Relaxed surfaces of Mn5Co2N (Cmmm)

Miller indices refer to the conventional cell with roughly a = 4.0 Å, b = 23.6 Å, c = 4.0 Å. A slab's termination, or an adsorbate's site, needn't be the most stable one. Unless it was free, the lattice is the bulk crystal's, which may come from another functional.

A (010) slab (8 Co, 20 Mn and 4 N atoms), relaxed in r2SCAN:
32
Lattice="4.0778 0 0 0 4.1082 0 0 0 35.0925" pbc="T T F"
N 2.039 0 7.101
Mn 0 0 7.319
Mn 2.039 2.054 7.323
Mn 0 2.054 9.05
Mn 2.039 0 9.057
Co 0 0 10.418
Co 2.039 2.054 10.417
Mn 2.039 0 11.848
Mn 0 2.054 11.858
Co 0 0 13.308
Co 2.039 2.054 13.306
Mn 2.039 0 14.626
Mn 0 2.054 14.687
Mn 0 0 16.412
Mn 2.039 2.054 16.49
N 2.039 0 16.576
N 2.039 2.054 18.517
Mn 2.039 0 18.603
Mn 0 2.054 18.681
Mn 0 0 20.406
Mn 2.039 2.054 20.467
Co 2.039 0 21.787
Co 0 2.054 21.785
Mn 0 0 23.235
Mn 2.039 2.054 23.245
Co 2.039 0 24.676
Co 0 2.054 24.675
Mn 0 0 26.043
Mn 2.039 2.054 26.036
Mn 2.039 0 27.77
Mn 0 2.054 27.774
N 2.039 2.054 27.992
